Relaxed structures: P63/mmc Zr(10-11) on I41md NbP(101)

1 cell of Zr(10-11) on 1 of NbP(101), with [1-210] along [010]; the film is strained by +3.0% and +1.4% in the plane and −2.1% along its normal. The learned potential PET-MAD placed the film on the substrate, for up to three pairs of terminations. DFT then relaxed up to 6 Å on each side of the interface, with the rest of the substrate held and the rest of the film rigid, and the same atoms of each slab alone.

The strained slab of P63/mmc Zr(10-11) alone (Zr10), relaxed in r2SCAN+rVV10:
10
Lattice="3.3343 0 0 -1.6672 5.9381 0 0 0 23.04" pbc="T T F"
Zr -0.008 1.958 6.59
Zr 1.661 4.616 7.066
Zr 1.661 0.69 8.837
Zr -0.005 3.366 9.362
Zr 1.659 5.199 11.293
Zr 1.663 1.974 11.749
Zr -0.006 3.867 13.667
Zr 0.009 0.592 14.205
Zr 1.657 2.681 15.949
Zr 0.003 5.286 16.424

The interface (Nb8P8Zr10), relaxed in r2SCAN+rVV10:
26
Lattice="3.3343 0 0 -1.6672 5.9381 0 0 0 38.4" pbc="T T F"
P 1.655 1.768 7.452
Nb 0.003 5.631 8.657
Nb 0 2.3 9.302
P 1.669 4.17 9.805
P 1.666 0.981 10.689
Nb 0.001 4.6 11.719
Nb 0.002 1.411 12.531
P 1.667 3.233 13.055
P 1.667 0.03 13.855
Nb 0 3.672 14.92
Nb 0 0.479 15.719
P 1.667 2.315 16.29
P 0 5.023 17.036
Nb 0 2.779 18.171
Nb 1.667 5.532 18.796
P 1.666 1.368 19.456
Zr 1.659 3.635 20.945
Zr -0.003 1.04 21.503
Zr -0.006 4.95 23.464
Zr 1.659 2.257 23.924
Zr -0.011 0.375 25.856
Zr -0.007 3.601 26.313
Zr 1.658 1.708 28.23
Zr 1.673 4.982 28.769
Zr -0.013 2.894 30.513
Zr 1.668 0.289 30.988
